Relaxed structures from a DFT study of gaseous RuO3F; name: fluorotrioxoruthenium

They can include metastable forms and fragments. An ion may have rearranged or come apart. Learned potentials proposed many of the starting structures.

The neutral form of RuO3F (1 F, 3 O and 1 Ru atoms, doublet), relaxed in ωB97X-D3(BJ):
5
pbc="F F F"
Ru 0.079 0.063 0.089
O 0.587 -1.231 -0.874
O 0.906 1.414 -0.373
O 0.086 -0.425 1.665
F -1.657 0.179 -0.507

The cation of RuO3F (1 F, 3 O and 1 Ru atoms, charge +1, singlet), relaxed in ωB97X-D3(BJ):
5
pbc="F F F"
Ru 0.032 0 0.01
O 0.899 -0.99 -0.942
O 0.631 1.507 -0.079
O 0.095 -0.525 1.546
F -1.657 0.008 -0.536

The anion of RuO3F (1 F, 3 O and 1 Ru atoms, charge -1, triplet), relaxed in ωB97X-D3(BJ):
5
pbc="F F F"
Ru 0.142 -0.028 0.041
O 0.578 -1.375 -0.922
O 0.94 1.436 -0.351
O -0.007 -0.349 1.717
F -1.652 0.316 -0.484
